Relaxed structures from a DFT study of HfBr3 adsorbed on Si-terminated HfSi(210) (axes b < c < a)

They can include metastable forms and reference structures, such as a clean host or a free molecule. Learned potentials proposed many of the starting structures, and made any amorphous part.

A slab (Br3Hf25Si24), relaxed in rev-vdW-DF2 with the first 20 atoms held:
52
Lattice="11.48 0 0 -4.7718 9.3161 0 0 0 22.5" pbc="T T F"
Si 0.788 1.233 6
Si 4.815 4.577 6
Si -1.598 5.891 6
Si 2.429 9.235 6
Hf 9.566 1.217 6.156
Hf 3.223 2.393 6.156
Hf 7.18 5.875 6.156
Hf 0.837 7.051 6.156
Hf 6.514 2.595 6.669
Hf 0.172 3.771 6.669
Hf 4.129 7.253 6.669
Hf -2.214 8.428 6.669
Si 4.923 0.411 6.825
Si 8.95 3.754 6.825
Si 2.537 5.069 6.825
Si 6.564 8.412 6.825
Si 2.329 3.303 8.543
Si 7.395 4.618 8.543
Si -0.057 7.961 8.543
Si 5.009 9.276 8.543
Hf 0.739 1.111 8.749
Hf 4.692 4.596 8.756
Hf -1.65 5.764 8.753
Hf 2.298 9.279 8.761
Hf 4.03 1.348 9.235
Hf 9.175 2.483 9.24
Hf 1.646 5.996 9.223
Hf 6.798 7.144 9.241
Si 0.073 3.758 9.346
Si -2.31 8.422 9.341
Si 6.452 2.529 9.403
Si 4.084 7.161 9.383
Hf 2.232 3.305 11.171
Hf 7.362 4.536 11.196
Hf -0.16 7.997 11.195
Si 2.546 7.992 11.171
Hf 4.975 9.195 11.182
Si -0.165 2.074 11.328
Si -2.543 6.74 11.326
Si 4.944 3.335 11.384
Hf 1.574 0.086 11.616
Hf -0.853 4.72 11.617
Hf 6.736 1.201 11.762
Hf 4.32 5.935 11.776
Si 3.943 1.202 12.034
Si 9.037 2.553 12.04
Si 1.552 5.805 11.958
Si 6.671 7.208 12.031
Hf 2.019 7.646 13.811
Br 6.925 0.842 14.5
Br 4.153 6.38 14.553
Br 0.064 7.04 15.245

A slab (Br3Hf25Si24), relaxed in rev-vdW-DF2 with the first 20 atoms held:
52
Lattice="11.48 0 0 -4.7718 9.3161 0 0 0 22.5" pbc="T T F"
Si 0.788 1.233 6
Si 4.815 4.577 6
Si -1.598 5.891 6
Si 2.429 9.235 6
Hf 9.566 1.217 6.156
Hf 3.223 2.393 6.156
Hf 7.18 5.875 6.156
Hf 0.837 7.051 6.156
Hf 6.514 2.595 6.669
Hf 0.172 3.771 6.669
Hf 4.129 7.253 6.669
Hf -2.214 8.428 6.669
Si 4.923 0.411 6.825
Si 8.95 3.754 6.825
Si 2.537 5.069 6.825
Si 6.564 8.412 6.825
Si 2.329 3.303 8.543
Si 7.395 4.618 8.543
Si -0.057 7.961 8.543
Si 5.009 9.276 8.543
Hf 0.741 1.107 8.749
Hf -1.646 5.764 8.746
Hf 4.689 4.598 8.756
Hf 2.295 9.285 8.758
Hf 4.03 1.35 9.233
Hf 9.173 2.482 9.238
Hf 1.646 5.992 9.212
Hf 6.799 7.149 9.239
Si 0.071 3.757 9.34
Si 6.449 2.532 9.4
Si 4.084 7.159 9.375
Si -2.303 8.423 9.351
Si 2.533 7.989 11.137
Hf 2.234 3.303 11.16
Hf 7.358 4.538 11.195
Hf 4.965 9.195 11.187
Si -0.168 2.075 11.321
Si -2.561 6.736 11.282
Hf -0.17 7.99 11.274
Si 4.945 3.346 11.377
Hf 1.571 0.094 11.622
Hf -0.851 4.72 11.608
Hf 6.739 1.211 11.755
Hf 4.33 5.942 11.765
Si 1.567 5.793 11.948
Si 3.94 1.235 12.03
Si 9.036 2.562 12.039
Si 6.675 7.214 12.041
Hf 2.067 7.716 13.712
Br -0.429 7.592 14.336
Br 6.951 0.884 14.512
Br 4.105 6.36 14.575

A slab (Br3Hf25Si24), relaxed in rev-vdW-DF2 with the first 20 atoms held:
52
Lattice="11.48 0 0 -4.7718 9.3161 0 0 0 22.5" pbc="T T F"
Si 0.788 1.233 6
Si 4.815 4.577 6
Si -1.598 5.891 6
Si 2.429 9.235 6
Hf 9.566 1.217 6.156
Hf 3.223 2.393 6.156
Hf 7.18 5.875 6.156
Hf 0.837 7.051 6.156
Hf 6.514 2.595 6.669
Hf 0.172 3.771 6.669
Hf 4.129 7.253 6.669
Hf -2.214 8.428 6.669
Si 4.923 0.411 6.825
Si 8.95 3.754 6.825
Si 2.537 5.069 6.825
Si 6.564 8.412 6.825
Si 2.329 3.303 8.543
Si 7.395 4.618 8.543
Si -0.057 7.961 8.543
Si 5.009 9.276 8.543
Hf 0.745 1.112 8.748
Hf 4.694 4.595 8.765
Hf -1.65 5.784 8.766
Hf 2.302 9.276 8.752
Hf 9.173 2.502 9.245
Hf 1.637 5.996 9.225
Hf 6.802 7.139 9.249
Hf 4.037 1.344 9.255
Si 0.075 3.77 9.343
Si 6.466 2.518 9.427
Si 4.068 7.153 9.374
Si -2.313 8.442 9.405
Hf 4.976 9.201 11.068
Hf 2.258 3.357 11.183
Hf 7.395 4.543 11.2
Hf -0.133 8.018 11.188
Si -0.141 2.11 11.263
Si 2.557 7.964 11.265
Si 4.979 3.329 11.4
Si -2.512 6.768 11.364
Hf -0.787 4.765 11.619
Hf 1.538 0.123 11.801
Hf 6.827 1.202 11.83
Hf 4.362 5.932 11.766
Si 9.107 2.594 12.039
Si 1.585 5.875 12.035
Si 6.665 7.212 11.995
Si 4.002 1.215 12.074
Hf 5.09 8.826 13.805
Br 0.695 0.461 14.545
Br 7.481 0.521 14.525
Br 4.23 6.444 14.524

A slab (Br3Hf25Si24), relaxed in rev-vdW-DF2 with the first 20 atoms held:
52
Lattice="11.48 0 0 -4.7718 9.3161 0 0 0 22.5" pbc="T T F"
Si 0.788 1.233 6
Si 4.815 4.577 6
Si -1.598 5.891 6
Si 2.429 9.235 6
Hf 9.566 1.217 6.156
Hf 3.223 2.393 6.156
Hf 7.18 5.875 6.156
Hf 0.837 7.051 6.156
Hf 6.514 2.595 6.669
Hf 0.172 3.771 6.669
Hf 4.129 7.253 6.669
Hf -2.214 8.428 6.669
Si 4.923 0.411 6.825
Si 8.95 3.754 6.825
Si 2.537 5.069 6.825
Si 6.564 8.412 6.825
Si 2.329 3.303 8.543
Si 7.395 4.618 8.543
Si -0.057 7.961 8.543
Si 5.009 9.276 8.543
Hf 4.692 4.593 8.74
Hf -1.651 5.765 8.749
Hf 2.304 9.29 8.741
Hf 0.729 1.106 8.759
Hf 4.021 1.342 9.223
Hf 9.169 2.486 9.236
Hf 1.649 5.99 9.244
Hf 6.809 7.132 9.231
Si 0.066 3.762 9.346
Si -2.314 8.423 9.344
Si 6.445 2.522 9.397
Si 4.089 7.164 9.36
Si 2.537 8.004 11.109
Hf 2.23 3.346 11.177
Hf 7.371 4.534 11.177
Hf -0.152 8.018 11.187
Si -0.164 2.088 11.333
Si 4.944 3.31 11.346
Si -2.513 6.736 11.322
Hf 4.965 9.159 11.334
Hf 1.57 0.075 11.626
Hf -0.801 4.738 11.63
Hf 6.713 1.199 11.74
Hf 4.352 5.886 11.696
Si 3.919 1.218 12.008
Si 9.024 2.588 12.007
Si 6.71 7.136 12.001
Si 1.59 5.905 12.099
Hf 3.04 7.953 13.655
Br 5.189 9.298 14.26
Br 6.415 0.675 14.489
Br 4.249 5.784 14.502
